Relaxed crystal structures

Tm2NiSn6 (Cmmm), relaxed in r2SCAN:
{"group": "Cmmm", "cell": {"a": 4.306, "b": 22.578, "c": 4.361}, "sites": [["Tm", "4i", 0, 0.1765, 0], ["Ni", "2c", 0.5, 0, 0.5], ["Sn", "4i", 0, 0.4309, 0], ["Sn", "4j", 0, 0.07, 0.5], ["Sn", "4j", 0, 0.2942, 0.5]]}

Tm2NiGe6 (Cmce), relaxed in r2SCAN:
{"group": "Cmce", "cell": {"a": 7.963, "b": 7.862, "c": 21.101}, "sites": [["Tm", "16g", 0.2511, 0.3753, 0.0815], ["Ni", "8f", 0, 0.1252, 0.1417], ["Ge", "16g", 0.2695, 0.1248, 0.1913], ["Ge", "8f", 0, 0.1288, 0.0326], ["Ge", "8f", 0, 0.1214, 0.4584], ["Ge", "8f", 0, 0.3955, 0.1912], ["Ge", "8f", 0, 0.3539, 0.309]]}

La2NiGe6 (Cmce), relaxed in r2SCAN:
{"group": "Cmce", "cell": {"a": 8.324, "b": 8.122, "c": 22.229}, "sites": [["La", "16g", 0.2498, 0.3744, 0.0842], ["Ni", "8f", 0, 0.1229, 0.1466], ["Ge", "16g", 0.2705, 0.1235, 0.1948], ["Ge", "8f", 0, 0.1244, 0.0348], ["Ge", "8f", 0, 0.1254, 0.467], ["Ge", "8f", 0, 0.3938, 0.1945], ["Ge", "8f", 0, 0.3528, 0.3053]]}

La2NiTe6 (Amm2), relaxed in r2SCAN:
{"group": "Amm2", "cell": {"a": 4.505, "b": 4.565, "c": 26.201}, "sites": [["La", "2a", 0, 0, 0.17], ["La", "2b", 0.5, 0, 0.8301], ["Ni", "2b", 0.5, 0, 0.5273], ["Te", "2a", 0, 0, 0.2965], ["Te", "2a", 0, 0, 0.927], ["Te", "2a", 0, 0, 0.5712], ["Te", "2b", 0.5, 0, 0.7009], ["Te", "2b", 0.5, 0, 0.0698], ["Te", "2b", 0.5, 0, 0.43]]}

La2NiBi6 (P-4m2), relaxed in r2SCAN:
{"group": "P-4m2", "cell": {"a": 4.661, "c": 12.636}, "sites": [["Ni", "1a", 0, 0, 0], ["La", "2g", 0, 0.5, 0.1588], ["Bi", "2g", 0, 0.5, 0.8893], ["Bi", "2e", 0, 0, 0.3777], ["Bi", "2f", 0.5, 0.5, 0.3769]]}

La2NiBi6 (P-4m2), relaxed in PBEsol:
{"group": "P-4m2", "cell": {"a": 4.622, "c": 12.304}, "sites": [["Ni", "1a", 0, 0, 0], ["La", "2g", 0, 0.5, 0.1593], ["Bi", "2g", 0, 0.5, 0.8856], ["Bi", "2e", 0, 0, 0.3745], ["Bi", "2f", 0.5, 0.5, 0.3735]]}

NiRu2Te6 (P-3), relaxed in r2SCAN:
{"group": "P-3", "cell": {"a": 9.13, "c": 11.207}, "sites": [["Ni", "1a", 0, 0, 0], ["Ni", "3e", 0.5, 0, 0], ["Ru", "2d", "1/3", "2/3", 0.6648], ["Ru", "6g", 0.1666, 0.3327, 0.334], ["Te", "2c", 0, 0, 0.3738], ["Te", "2d", "1/3", "2/3", 0.0365], ["Te", "2d", "1/3", "2/3", 0.2908], ["Te", "6g", 0.9149, 0.3328, 0.2112], ["Te", "6g", 0.5845, 0.6689, 0.5416], ["Te", "6g", 0.2544, 0.006, 0.874]]}

NiTh2Te6 (Pm), relaxed in r2SCAN:
{"group": "Pm", "cell": {"a": 6.241, "b": 4.402, "c": 10.291, "beta": 98.33}, "sites": [["Th", "1a", 0.288, 0, 0.668], ["Th", "1b", 0.7123, 0.5, 0.3331], ["Ni", "1a", 0.1317, 0, 0.9665], ["Te", "1a", 0.764, 0, 0.5579], ["Te", "1b", 0.2349, 0.5, 0.4369], ["Te", "1a", 0.4343, 0, 0.1546], ["Te", "1b", 0.5701, 0.5, 0.8344], ["Te", "1a", 0.8924, 0, 0.1468], ["Te", "1b", 0.0699, 0.5, 0.848]]}

Cs6NiAs2 (Cmcm), relaxed in r2SCAN:
{"group": "Cmcm", "cell": {"a": 7.068, "b": 60.623, "c": 6.056}, "sites": [["Ni", "4a", 0, 0, 0], ["As", "8g", 0.1701, 0.0222, 0.25], ["Cs", "4c", 0, 0.4785, 0.25], ["Cs", "4c", 0, 0.9485, 0.25], ["Cs", "4c", 0, 0.576, 0.25], ["Cs", "4c", 0, 0.8671, 0.25], ["Cs", "4c", 0, 0.6774, 0.25], ["Cs", "4c", 0, 0.7731, 0.25]]}

Na6NiSi2 (P-3m1), relaxed in r2SCAN:
{"group": "P-3m1", "cell": {"a": 3.822, "c": 21.172}, "sites": [["Ni", "1a", 0, 0, 0], ["Si", "2d", "1/3", "2/3", 0.0305], ["Na", "2c", 0, 0, 0.1345], ["Na", "2d", "1/3", "2/3", 0.2845], ["Na", "2d", "1/3", "2/3", 0.5722]]}

Na6NiSi2 (P-3m1), relaxed in r2SCAN:
{"group": "P-3m1", "cell": {"a": 3.798, "c": 42.668}, "sites": [["Ni", "2d", "1/3", "2/3", 0.0346], ["Si", "2d", "1/3", "2/3", 0.9804], ["Si", "2c", 0, 0, 0.0533], ["Na", "2d", "1/3", "2/3", 0.1041], ["Na", "2c", 0, 0, 0.1779], ["Na", "2d", "1/3", "2/3", 0.7504], ["Na", "2d", "1/3", "2/3", 0.3214], ["Na", "2c", 0, 0, 0.3927], ["Na", "2d", "1/3", "2/3", 0.5358]]}

K2NiZn6 (P321), relaxed in r2SCAN:
{"group": "P321", "cell": {"a": 4.545, "c": 39.234}, "sites": [["Ni", "1a", 0, 0, 0], ["Ni", "2c", 0, 0, 0.1098], ["Zn", "2d", "1/3", "2/3", -0.0001], ["Zn", "6g", 0.3234, -0.0001, 0.0547], ["Zn", "2d", "1/3", "2/3", 0.1094], ["Zn", "2d", "1/3", "2/3", 0.8905], ["Zn", "6g", 0.3282, -0.0021, 0.166], ["K", "2d", "1/3", "2/3", 0.7559], ["K", "2c", 0, 0, 0.3474], ["K", "2d", "1/3", "2/3", 0.4493]]}

Rb2NiZn6 (P321), relaxed in PBEsol:
{"group": "P321", "cell": {"a": 4.542, "c": 40.473}, "sites": [["Ni", "1a", 0, 0, 0], ["Ni", "2c", 0, 0, 0.1058], ["Zn", "2d", "1/3", "2/3", -0.0001], ["Zn", "6g", 0.3235, -0.0001, 0.0527], ["Zn", "2d", "1/3", "2/3", 0.1054], ["Zn", "2d", "1/3", "2/3", 0.8945], ["Zn", "6g", 0.3281, -0.002, 0.1599], ["Rb", "2d", "1/3", "2/3", 0.7619], ["Rb", "2c", 0, 0, 0.3438], ["Rb", "2d", "1/3", "2/3", 0.4481]]}
